Relaxed structures from a DFT study of interstitial H near the interface of Al2O3 on 4H-SiC(0001)

They can include metastable forms and reference structures, such as a clean host or a free molecule. Learned potentials proposed many of the starting structures, and made any amorphous part.

A periodic cell (Al50C75H5O81Si75, charge +1), relaxed in r2SCAN:
286
Lattice="11.0974 0 0 -0.4268 11.0892 0 0.2194 0.2714 24.2736" pbc="T T T"
C 8.169 0.781 0.123
C 10.317 3.059 0.216
C 7.306 3.731 0.21
C 4.272 4.421 0.17
C 6.475 6.64 0.223
C 0.432 8.187 0.21
C 5.577 9.613 0.176
C 0.05 0.073 0.292
C 5.165 1.5 0.31
C 3.421 7.492 0.268
C 8.673 8.897 0.254
C 2.579 10.457 0.287
C 2.204 2.318 0.374
C 1.282 5.214 0.367
C 9.451 5.962 0.421
Si 6.475 0.249 0.802
Si 8.597 2.505 0.79
Si 5.599 3.253 0.837
Si 4.731 6.171 0.762
Si 6.884 8.384 0.785
Si 0.45 1.823 0.883
Si 7.722 5.433 0.899
Si 1.697 6.994 0.863
Si 3.915 9.187 0.896
Si 0.864 9.88 0.885
Si 8.993 10.666 0.853
Si 3.483 1.055 0.98
Si 2.629 4.037 0.997
Si 10.696 4.722 1.045
Si 9.905 7.68 0.987
C 6.462 0.282 2.722
C 8.594 2.507 2.722
C 5.596 3.255 2.744
C 4.729 6.211 2.702
C 6.9 8.425 2.708
C 3.466 1.044 2.823
C 0.485 1.789 2.776
C 2.611 4.011 2.843
C 7.726 5.457 2.785
C 1.744 6.951 2.77
C 9.875 7.691 2.839
C 3.883 9.188 2.771
C 0.907 9.91 2.775
C 9.017 10.652 2.751
C 10.712 4.726 2.876
Si 1.75 0.544 3.415
Si 9.863 1.289 3.389
Si 6.886 2.014 3.36
Si 3.907 2.775 3.429
Si 8.99 4.221 3.427
Si 6.012 4.982 3.382
Si 3.041 5.745 3.411
Si 8.154 7.19 3.402
Si 5.18 7.933 3.353
Si 2.181 8.676 3.407
Si 10.293 9.427 3.415
Si 7.31 10.148 3.373
Si 4.337 10.895 3.407
Si 0.904 3.497 3.456
Si 0.055 6.463 3.456
C 1.756 0.544 5.305
C 9.867 1.289 5.291
C 6.879 2.018 5.271
C 3.899 2.766 5.313
C 0.908 3.498 5.332
C 9.004 4.234 5.314
C 6.017 4.986 5.283
C 3.041 5.732 5.306
C 0.055 6.46 5.333
C 8.155 7.201 5.296
C 5.174 7.938 5.267
C 2.186 8.676 5.302
C 10.297 9.427 5.304
C 7.307 10.15 5.276
C 4.322 10.895 5.296
Si 6.456 0.293 5.908
Si 3.467 1.038 5.921
Si 0.477 1.773 5.933
Si 8.579 2.511 5.919
Si 5.61 3.259 5.912
Si 2.618 4.002 5.932
Si 10.717 4.731 5.94
Si 7.726 5.477 5.917
Si 4.749 6.221 5.919
Si 1.762 6.955 5.941
Si 9.864 7.699 5.924
Si 6.875 8.431 5.914
Si 3.896 9.169 5.919
Si 0.908 9.908 5.929
Si 9.01 10.653 5.914
C 6.445 0.29 7.798
C 3.466 1.041 7.809
C 0.482 1.772 7.82
C 8.576 2.512 7.81
C 5.614 3.265 7.803
C 2.619 3.999 7.819
C 10.72 4.731 7.825
C 7.739 5.484 7.801
C 4.751 6.222 7.813
C 1.762 6.948 7.829
C 9.868 7.703 7.804
C 6.872 8.431 7.808
C 3.891 9.172 7.82
C 0.912 9.902 7.819
C 9.009 10.653 7.803
Si 8.14 0.783 8.428
Si 5.179 1.536 8.421
Si 2.194 2.273 8.442
Si 10.287 2.998 8.434
Si 7.319 3.774 8.438
Si 4.33 4.494 8.431
Si 9.443 5.984 8.439
Si 0.476 8.176 8.45
Si 8.578 8.925 8.434
Si 10.725 11.129 8.432
Si 1.333 5.222 8.451
Si 6.463 6.703 8.453
Si 3.468 7.448 8.453
Si 5.597 9.657 8.459
Si 2.614 10.413 8.454
C 8.115 0.775 10.325
C 5.179 1.552 10.301
C 10.273 2.986 10.324
C 4.333 4.488 10.33
C 9.463 6.001 10.315
C 6.472 6.694 10.348
C 8.572 8.93 10.316
C 10.726 11.117 10.322
C 2.198 2.284 10.358
C 7.334 3.796 10.351
C 1.334 5.207 10.357
C 3.458 7.443 10.359
C 0.485 8.167 10.353
C 5.585 9.649 10.375
C 2.613 10.431 10.371
Si 0.477 1.762 10.902
Si 8.551 2.495 10.879
Si 5.638 3.272 10.89
Si 2.628 4.008 10.936
Si 10.701 4.73 10.938
Si 4.767 6.216 10.947
Si 8.99 10.651 10.888
Si 6.402 0.291 10.981
Si 3.488 1.08 10.968
Si 7.798 5.53 11.022
Si 1.752 6.919 10.959
Si 9.859 7.722 10.961
Si 6.875 8.414 10.999
Si 3.876 9.165 10.962
Si 0.907 9.889 10.954
H 0.512 1.709 12.381
H 4.73 6.184 12.441
O 8.403 2.419 12.54
O 10.616 4.695 12.527
O 9.043 10.725 12.53
O 6.162 0.341 12.616
O 5.66 3.234 12.571
O 2.79 4.038 12.626
O 1.831 6.876 12.632
O 9.741 7.903 12.626
O 6.909 8.261 12.601
O 3.731 9.258 12.63
O 0.889 9.698 12.61
O 3.628 1.205 12.66
O 8.047 5.656 12.672
Al 4.114 3.013 13.506
Al 4.226 10.862 13.477
Al 9.308 4.209 13.608
Al 8.111 7.422 13.566
Al 2.064 8.506 13.635
Al 9.521 1.083 13.693
Al 10.09 9.47 13.658
Al 6.918 2.384 13.751
Al 2.531 5.453 13.913
O 10.259 2.667 14.075
O 10.429 11.168 14.385
O 7.955 1.044 14.597
O 5.149 2.022 14.638
O 7.729 3.794 14.588
O 8.675 8.915 14.627
O 2.72 10.178 14.611
O 3.934 4.437 14.717
O 2.86 7.116 14.723
O 0.478 8.909 14.812
Al 0.969 10.811 14.895
O 1.892 1.643 14.976
O 1.251 4.551 14.971
O 9.763 5.256 15.044
Al 0.545 2.877 15.052
O 7.609 6.818 15.235
O 5.133 10.57 15.187
Al 7.936 5.143 15.739
H 2.438 1.814 15.758
Al 6.735 11.192 15.793
Al 0.121 5.516 15.996
Al 3.81 9.651 16.089
Al 4.846 1.349 16.237
Al 8.125 8.378 16.232
Al 4.442 4.407 16.406
Al 2.83 7.193 16.483
O 10.892 2.421 16.621
O 0.959 6.923 16.597
Al 0.343 8.629 16.665
O 0.525 10.714 16.666
O 6.226 4.386 16.77
O 4.516 8.034 16.818
O 6.466 1.41 16.915
O 2.293 8.921 16.858
O 7.366 10.008 16.908
O 3.438 11.176 17.013
O 4.005 2.75 17.051
O 9.677 8.44 17.168
O 8.899 5.088 17.316
O 3.247 5.55 17.25
Al 0.181 1.01 17.631
O 0.357 4.722 17.649
Al 6.864 2.98 17.735
O 7.264 7.44 17.708
Al 10.033 3.606 17.784
Al 1.893 10.479 17.867
O 8.534 2.682 18.175
Al 5.607 7.788 18.215
O 1.844 1.149 18.352
Al 1.9 5.175 18.43
Al 8.631 6.5 18.369
O 9.603 11.213 18.547
Al 3.31 2.121 18.566
O 0.562 9.064 18.619
Al 7.118 10.313 18.699
O 5.524 9.498 18.875
Al 9.879 9.083 19.014
O 10.701 2.542 19.175
O 2.416 3.566 19.198
Al 9.132 1.459 19.432
O 6.13 3.471 19.366
O 9.819 7.239 19.434
O 2.666 10.037 19.358
O 4.614 1.192 19.454
O 5.338 6.472 19.521
O 7.363 0.812 19.562
O 8.154 9.27 19.622
O 1.698 6.448 19.68
Al 4.293 10.469 19.685
O 8.115 5.515 19.759
Al 1.772 8.43 19.839
Al 6.454 5.131 19.956
Al 1.049 2.823 20.104
Al 5.911 2.05 20.468
O 3.386 8.162 20.587
Al 9.427 6.28 20.932
O 10.188 9.72 20.916
O 1.531 1.351 21.03
Al 4.409 6.912 21.081
O 9.624 1.187 21.21
O 0.673 4.17 21.161
Al 1.501 5.806 21.429
Al 8.514 9.18 21.419
O 4.511 10.344 21.442
Al 11.156 0.262 21.493
O 1.354 9.087 21.522
O 4.418 2.548 21.599
O 3.415 5.472 21.596
O 11.024 6.838 21.734
O 8.282 7.39 21.724
O 7.204 2.342 21.789
O 6.439 5.149 21.787
O 5.731 7.892 21.852
O 9.251 4.679 22.003
Al 3.017 9.338 22.048
O 7.276 10.367 21.969
Al 2.984 1.433 22.134
Al 8.262 0.949 22.392
Al 7.655 3.958 22.521
Al 5.758 9.61 22.487
Al 3.934 4.063 22.615
Al 6.877 6.788 22.574
Al 0.004 8.498 22.551
Al 10.845 4.18 22.725
O 2.747 10.952 23.036
O 0.391 0.363 23.141
O 3.509 8.02 23.106
O 9.381 9.148 23.109
O 2.597 2.815 23.17
O 1.226 5.238 23.209
H 5.361 1.761 23.49
H 9.721 6.279 23.607

A periodic cell (Al50C75H5O81Si75, charge +1), relaxed in r2SCAN:
286
Lattice="11.0974 0 0 -0.4268 11.0892 0 0.2194 0.2714 24.2736" pbc="T T T"
C 8.168 0.784 0.121
C 10.315 3.066 0.223
C 7.304 3.733 0.211
C 4.271 4.425 0.171
C 6.474 6.643 0.223
C 0.428 8.19 0.21
C 5.576 9.615 0.176
C 0.048 0.076 0.29
C 5.164 1.504 0.309
C 3.421 7.497 0.271
C 8.669 8.899 0.257
C 2.578 10.46 0.283
C 2.202 2.322 0.374
C 1.282 5.221 0.375
C 9.45 5.965 0.424
Si 6.474 0.252 0.801
Si 8.596 2.508 0.79
Si 5.598 3.257 0.838
Si 4.73 6.175 0.763
Si 6.882 8.387 0.787
Si 0.448 1.827 0.881
Si 7.721 5.436 0.9
Si 1.696 7.001 0.865
Si 3.914 9.192 0.896
Si 0.863 9.883 0.881
Si 8.991 10.669 0.851
Si 3.482 1.059 0.977
Si 2.629 4.042 0.998
Si 9.904 7.684 0.989
Si 10.695 4.727 1.052
C 6.462 0.287 2.721
C 8.593 2.513 2.723
C 5.596 3.26 2.746
C 4.729 6.216 2.703
C 6.9 8.43 2.71
C 3.467 1.049 2.821
C 0.485 1.795 2.775
C 2.612 4.017 2.844
C 7.726 5.463 2.787
C 1.745 6.959 2.772
C 9.874 7.697 2.842
C 3.884 9.194 2.771
C 0.908 9.915 2.773
C 9.016 10.658 2.751
C 10.711 4.733 2.881
Si 1.751 0.549 3.411
Si 9.862 1.294 3.387
Si 6.886 2.02 3.36
Si 3.908 2.781 3.428
Si 8.99 4.227 3.428
Si 6.012 4.989 3.384
Si 3.042 5.752 3.412
Si 8.153 7.196 3.405
Si 5.18 7.939 3.355
Si 2.182 8.683 3.407
Si 10.293 9.433 3.413
Si 7.31 10.153 3.372
Si 4.338 10.901 3.406
Si 0.905 3.504 3.454
Si 0.056 6.471 3.457
C 1.758 0.551 5.3
C 9.867 1.297 5.288
C 6.88 2.026 5.271
C 3.901 2.774 5.312
C 0.911 3.507 5.33
C 9.005 4.243 5.315
C 6.018 4.994 5.286
C 3.044 5.742 5.307
C 0.058 6.471 5.334
C 8.156 7.209 5.301
C 5.176 7.945 5.27
C 2.189 8.685 5.303
C 10.298 9.435 5.302
C 7.308 10.158 5.276
C 4.325 10.902 5.295
Si 6.458 0.3 5.906
Si 3.469 1.045 5.918
Si 0.479 1.779 5.923
Si 8.579 2.519 5.917
Si 5.611 3.268 5.911
Si 2.622 4.012 5.929
Si 10.721 4.742 5.936
Si 7.728 5.485 5.919
Si 4.75 6.229 5.924
Si 1.766 6.966 5.943
Si 9.867 7.708 5.925
Si 6.876 8.44 5.919
Si 3.901 9.177 5.921
Si 0.909 9.915 5.925
Si 9.011 10.66 5.912
C 6.449 0.3 7.797
C 3.469 1.05 7.804
C 0.485 1.779 7.805
C 8.579 2.522 7.81
C 5.617 3.275 7.803
C 2.625 4.012 7.817
C 10.726 4.745 7.819
C 7.741 5.494 7.806
C 4.754 6.231 7.822
C 1.768 6.962 7.832
C 9.871 7.712 7.806
C 6.872 8.444 7.816
C 3.898 9.183 7.823
C 0.913 9.91 7.812
C 9.011 10.661 7.801
Si 8.143 0.79 8.425
Si 5.183 1.547 8.414
Si 2.193 2.287 8.425
Si 10.297 3.011 8.415
Si 7.319 3.783 8.439
Si 4.337 4.502 8.437
Si 1.34 5.236 8.448
Si 9.448 5.992 8.438
Si 8.581 8.934 8.437
Si 2.613 10.417 8.445
Si 10.729 11.138 8.425
Si 6.466 6.714 8.458
Si 3.474 7.463 8.463
Si 0.48 8.187 8.452
Si 5.601 9.675 8.472
C 8.123 0.786 10.323
C 5.18 1.563 10.291
C 2.193 2.301 10.33
C 10.292 3.003 10.294
C 4.343 4.495 10.348
C 9.469 6.007 10.315
C 8.577 8.939 10.319
C 2.609 10.435 10.349
C 10.73 11.128 10.315
C 7.335 3.799 10.364
C 1.344 5.224 10.356
C 6.477 6.706 10.352
C 3.47 7.465 10.373
C 0.488 8.178 10.357
C 5.592 9.678 10.404
Si 8.586 2.507 10.833
Si 3.473 1.083 10.913
Si 0.481 1.774 10.886
Si 5.64 3.268 10.906
Si 2.629 4.016 10.927
Si 10.712 4.739 10.93
Si 9 10.657 10.886
Si 6.407 0.327 10.999
Si 7.803 5.54 11.025
Si 4.774 6.232 10.958
Si 1.762 6.936 10.965
Si 9.864 7.728 10.962
Si 6.88 8.427 11.008
Si 3.879 9.198 10.989
Si 0.91 9.901 10.959
H 0.501 1.729 12.365
O 8.508 2.429 12.498
O 10.635 4.676 12.52
H 4.743 6.192 12.452
O 9.064 10.721 12.528
O 3.569 1.217 12.57
O 5.676 3.177 12.627
O 2.792 4.047 12.623
O 1.846 6.889 12.637
O 9.742 7.89 12.626
O 6.912 8.262 12.606
O 3.731 9.33 12.647
O 0.893 9.715 12.617
O 6.185 0.492 12.652
O 8.047 5.659 12.671
Al 4.085 3.008 13.482
Al 7.072 2.333 13.596
Al 9.358 4.175 13.618
Al 8.1 7.399 13.57
Al 2.094 8.523 13.638
Al 4.189 11.01 13.56
Al 9.573 1.046 13.716
Al 10.082 9.43 13.67
Al 2.547 5.451 13.921
O 10.292 2.637 14.109
O 10.384 11.096 14.45
O 7.741 3.748 14.548
O 7.965 1.027 14.568
O 8.662 8.882 14.626
O 2.71 10.173 14.643
O 4.59 1.724 14.654
O 3.959 4.404 14.725
O 2.883 7.1 14.729
O 0.484 8.871 14.806
O 1.81 1.524 14.897
H 2.771 1.658 14.859
Al 0.95 10.763 14.898
O 1.274 4.522 14.974
O 9.768 5.226 15.043
Al 0.593 2.836 15.081
O 7.604 6.786 15.236
O 5.168 10.473 15.163
Al 7.918 5.105 15.723
Al 6.71 11.173 15.763
Al 0.129 5.489 15.989
Al 3.839 9.609 16.085
Al 8.12 8.362 16.236
Al 4.745 1.342 16.34
Al 4.436 4.404 16.43
Al 2.835 7.171 16.491
O 10.922 2.389 16.64
O 0.962 6.896 16.591
O 6.234 4.378 16.734
Al 0.351 8.604 16.668
O 0.538 10.655 16.675
O 6.427 1.441 16.814
O 4.527 7.992 16.824
O 2.306 8.883 16.87
O 7.369 10.019 16.904
O 3.485 11.087 17.085
O 4.041 2.778 17.156
O 9.678 8.425 17.163
O 8.879 5.056 17.307
O 3.236 5.533 17.262
Al 0.21 0.956 17.606
O 0.342 4.706 17.641
Al 6.855 2.967 17.706
O 7.269 7.433 17.711
Al 10.024 3.58 17.776
Al 1.91 10.443 17.879
O 8.524 2.633 18.114
Al 5.61 7.768 18.221
O 1.848 1.117 18.356
Al 1.875 5.166 18.434
Al 8.632 6.473 18.359
Al 3.273 2.131 18.619
O 0.564 9.029 18.625
O 9.632 11.21 18.556
Al 7.112 10.295 18.693
O 5.523 9.478 18.88
Al 9.883 9.06 19.01
O 10.649 2.583 19.215
O 2.37 3.566 19.225
Al 9.131 1.449 19.414
O 6.142 3.459 19.352
O 9.814 7.22 19.426
O 2.65 10.023 19.394
O 7.352 0.805 19.535
O 4.601 1.184 19.469
O 5.342 6.452 19.521
O 8.162 9.27 19.619
O 1.684 6.436 19.686
Al 4.285 10.459 19.677
O 8.119 5.495 19.757
Al 1.768 8.408 19.849
Al 6.459 5.114 19.956
Al 1.002 2.835 20.131
Al 5.909 2.044 20.46
O 3.385 8.138 20.589
Al 9.423 6.271 20.928
O 10.193 9.699 20.927
O 1.515 1.357 21.032
Al 4.414 6.896 21.079
O 9.611 1.162 21.201
O 0.656 4.181 21.186
Al 1.497 5.807 21.438
Al 8.51 9.174 21.418
O 4.511 10.329 21.437
Al 11.147 0.252 21.488
O 1.355 9.064 21.532
O 4.413 2.552 21.595
O 3.411 5.467 21.6
O 11.013 6.831 21.738
O 8.278 7.384 21.716
O 7.199 2.333 21.784
O 6.434 5.14 21.786
O 5.73 7.88 21.851
O 9.238 4.68 22.012
Al 3.018 9.332 22.041
O 7.269 10.36 21.965
Al 2.976 1.435 22.129
Al 8.257 0.94 22.389
Al 7.648 3.95 22.522
Al -0.007 8.497 22.548
Al 5.752 9.599 22.486
Al 3.933 4.061 22.616
Al 6.878 6.781 22.573
Al 10.831 4.2 22.741
O 2.746 10.953 23.029
O 0.386 0.358 23.137
O 3.517 8.027 23.111
O 9.37 9.143 23.113
O 2.596 2.816 23.17
O 1.223 5.249 23.22
H 5.36 1.766 23.489
H 9.72 6.285 23.61

A periodic cell (Al50C75H5O81Si75, charge +1), relaxed in r2SCAN:
286
Lattice="11.0974 0 0 -0.4268 11.0892 0 0.2194 0.2714 24.2736" pbc="T T T"
C 8.171 0.773 0.12
C 10.318 3.052 0.215
C 7.307 3.722 0.21
C 4.273 4.413 0.171
C 6.476 6.632 0.222
C 0.431 8.181 0.207
C 5.579 9.605 0.175
C 0.049 0.065 0.292
C 5.167 1.491 0.31
C 3.421 7.486 0.266
C 8.671 8.889 0.256
C 2.58 10.45 0.285
C 2.205 2.311 0.374
C 1.283 5.207 0.369
C 9.452 5.953 0.422
Si 6.478 0.241 0.799
Si 8.598 2.496 0.787
Si 5.6 3.245 0.835
Si 4.732 6.163 0.759
Si 6.884 8.376 0.785
Si 0.451 1.815 0.88
Si 7.723 5.424 0.898
Si 1.696 6.988 0.86
Si 3.916 9.18 0.893
Si 0.865 9.871 0.883
Si 8.992 10.658 0.852
Si 3.484 1.047 0.979
Si 2.63 4.029 0.998
Si 10.696 4.713 1.045
Si 9.906 7.672 0.984
C 6.463 0.271 2.721
C 8.595 2.496 2.723
C 5.597 3.243 2.745
C 4.73 6.199 2.701
C 6.901 8.413 2.708
C 3.467 1.033 2.824
C 0.486 1.778 2.776
C 2.613 3.999 2.845
C 7.727 5.445 2.785
C 1.745 6.94 2.769
C 9.876 7.68 2.838
C 3.884 9.177 2.77
C 0.908 9.899 2.775
C 9.017 10.642 2.752
C 10.713 4.714 2.878
Si 5.181 7.921 3.35
Si 1.751 0.532 3.413
Si 9.864 1.277 3.389
Si 6.887 2.002 3.359
Si 3.908 2.764 3.429
Si 8.992 4.209 3.427
Si 6.013 4.97 3.381
Si 3.042 5.734 3.41
Si 8.155 7.178 3.4
Si 2.181 8.664 3.404
Si 10.293 9.414 3.413
Si 7.31 10.137 3.371
Si 4.338 10.884 3.405
Si 0.905 3.486 3.456
Si 0.055 6.451 3.455
C 1.757 0.53 5.306
C 9.87 1.275 5.293
C 6.881 2.004 5.272
C 3.9 2.752 5.316
C 0.91 3.484 5.334
C 9.007 4.219 5.316
C 6.019 4.97 5.284
C 3.042 5.716 5.307
C 0.055 6.446 5.334
C 8.157 7.186 5.295
C 5.176 7.922 5.264
C 2.186 8.66 5.301
C 10.295 9.412 5.302
C 7.307 10.137 5.277
C 4.323 10.881 5.297
Si 6.457 0.28 5.907
Si 3.467 1.023 5.921
Si 0.479 1.758 5.934
Si 8.581 2.495 5.919
Si 5.613 3.243 5.913
Si 2.62 3.986 5.933
Si 10.719 4.716 5.943
Si 7.729 5.462 5.916
Si 4.752 6.204 5.915
Si 1.762 6.938 5.94
Si 9.865 7.685 5.924
Si 6.877 8.416 5.91
Si 3.898 9.151 5.911
Si 0.906 9.891 5.924
Si 9.01 10.638 5.913
C 6.445 0.275 7.801
C 3.465 1.023 7.814
C 0.485 1.756 7.825
C 8.579 2.494 7.811
C 5.618 3.245 7.809
C 2.622 3.98 7.825
C 10.724 4.714 7.832
C 7.743 5.467 7.8
C 4.755 6.202 7.81
C 1.761 6.927 7.83
C 9.868 7.686 7.806
C 6.875 8.414 7.804
C 3.893 9.149 7.81
C 0.908 9.881 7.812
C 9.008 10.638 7.803
Si 8.141 0.767 8.433
Si 5.178 1.518 8.423
Si 2.193 2.259 8.446
Si 10.287 2.982 8.438
Si 7.326 3.757 8.438
Si 4.335 4.476 8.43
Si 9.446 5.968 8.444
Si 6.467 6.687 8.448
Si 3.468 7.423 8.444
Si 8.58 8.909 8.436
Si 5.6 9.637 8.449
Si 2.611 10.382 8.432
Si 10.724 11.111 8.431
Si 1.339 5.201 8.461
Si 0.476 8.156 8.452
C 8.11 0.759 10.333
C 5.168 1.532 10.323
C 10.273 2.97 10.328
C 7.341 3.778 10.349
C 4.344 4.47 10.33
C 9.469 5.984 10.321
C 6.478 6.679 10.34
C 3.458 7.412 10.346
C 8.574 8.916 10.319
C 2.61 10.387 10.338
C 10.726 11.097 10.318
C 2.199 2.266 10.385
C 1.348 5.181 10.377
C 0.485 8.145 10.358
C 5.585 9.627 10.36
Si 3.469 1.02 10.901
Si 0.465 1.74 10.906
Si 8.555 2.478 10.892
Si 5.648 3.262 10.883
Si 10.705 4.712 10.945
Si 4.777 6.203 10.937
Si 3.88 9.126 10.937
Si 8.991 10.635 10.899
Si 6.398 0.261 10.98
Si 2.655 3.994 10.966
Si 7.802 5.518 11.03
Si 1.755 6.901 10.968
Si 9.859 7.707 10.974
Si 6.877 8.398 10.995
Si 0.905 9.866 10.951
H 0.494 1.678 12.383
H 4.745 6.177 12.431
O 10.629 4.682 12.533
O 9.05 10.725 12.536
O 6.118 0.3 12.607
O 8.419 2.407 12.553
O 5.714 3.275 12.567
O 1.829 6.868 12.642
O 9.741 7.899 12.634
O 6.897 8.257 12.597
O 3.751 9.175 12.598
O 0.912 9.715 12.604
O 3.552 0.996 12.654
O 2.886 4.072 12.672
O 8.033 5.668 12.67
H 2.757 1.221 13.26
Al 4.279 10.681 13.488
Al 4.298 3.373 13.638
Al 8.097 7.411 13.571
Al 9.533 1.074 13.729
Al 9.377 4.179 13.661
Al 2.03 8.519 13.671
Al 10.074 9.46 13.698
Al 6.961 2.403 13.777
Al 2.514 5.535 13.936
O 10.306 2.649 14.105
O 10.37 11.12 14.45
O 7.939 1.047 14.603
O 1.95 1.544 14.645
O 5.15 2.149 14.634
O 7.767 3.802 14.603
O 8.644 8.903 14.624
O 2.747 10.107 14.594
O 2.84 7.164 14.742
O 4.028 4.679 14.794
O 0.473 8.903 14.803
Al 0.983 10.901 14.875
Al 0.711 2.768 14.985
O 1.306 4.538 14.951
O 9.794 5.271 15.051
O 5.145 10.536 15.149
O 7.606 6.812 15.244
Al 7.964 5.153 15.757
Al 6.696 11.213 15.807
Al 0.169 5.489 15.987
Al 3.819 9.659 16.095
Al 4.746 1.449 16.21
Al 8.122 8.386 16.239
Al 4.479 4.5 16.5
Al 2.831 7.218 16.506
O 11.004 2.415 16.592
O 0.965 6.927 16.596
Al 0.353 8.645 16.654
O 0.566 10.722 16.652
O 6.268 4.422 16.795
O 4.533 8.046 16.822
O 6.397 1.433 16.878
O 2.308 8.931 16.877
O 7.353 10.028 16.91
O 3.453 11.197 16.993
O 4.034 2.843 17.104
O 9.682 8.466 17.16
O 8.927 5.086 17.322
O 3.258 5.604 17.311
Al 0.226 1.003 17.604
O 0.383 4.72 17.643
Al 6.872 2.969 17.719
Al 10.071 3.586 17.736
O 7.279 7.449 17.716
Al 1.918 10.502 17.86
O 8.558 2.645 18.086
Al 5.619 7.797 18.221
O 1.86 1.152 18.381
Al 8.651 6.498 18.367
Al 1.898 5.188 18.453
O 9.648 11.219 18.542
Al 3.308 2.148 18.57
O 0.569 9.072 18.617
Al 7.118 10.321 18.699
O 5.532 9.503 18.889
Al 9.89 9.098 19.002
O 10.689 2.571 19.173
O 2.414 3.582 19.221
Al 9.154 1.463 19.4
O 6.161 3.472 19.363
O 9.825 7.253 19.434
O 2.677 10.044 19.356
O 7.376 0.83 19.538
O 4.618 1.203 19.457
O 5.35 6.472 19.52
O 8.169 9.292 19.618
O 1.689 6.46 19.698
Al 4.299 10.482 19.687
O 8.132 5.516 19.759
Al 1.778 8.439 19.833
Al 6.471 5.133 19.951
Al 1.041 2.828 20.103
Al 5.917 2.059 20.463
O 3.395 8.164 20.581
Al 9.432 6.286 20.929
O 10.197 9.715 20.931
O 1.525 1.359 21.04
Al 4.412 6.91 21.076
O 9.626 1.187 21.195
O 0.668 4.174 21.166
Al 1.496 5.812 21.437
Al 8.517 9.182 21.414
O 4.515 10.348 21.446
Al 11.156 0.266 21.488
O 1.362 9.084 21.52
O 4.422 2.555 21.599
O 3.416 5.476 21.6
O 11.019 6.839 21.745
O 8.28 7.393 21.716
O 7.206 2.339 21.79
O 6.444 5.148 21.784
O 5.731 7.89 21.854
O 9.249 4.681 22.009
Al 3.022 9.336 22.044
O 7.276 10.369 21.962
Al 2.988 1.434 22.128
Al 8.268 0.949 22.381
Al 7.656 3.956 22.52
Al 0 8.511 22.54
Al 5.761 9.609 22.484
Al 3.933 4.064 22.613
Al 6.88 6.786 22.57
Al 10.842 4.179 22.725
O 2.746 10.952 23.035
O 0.381 0.342 23.141
O 3.509 8.019 23.106
O 9.373 9.141 23.113
O 2.601 2.811 23.172
O 1.227 5.233 23.213
H 5.361 1.754 23.489
H 9.724 6.271 23.608
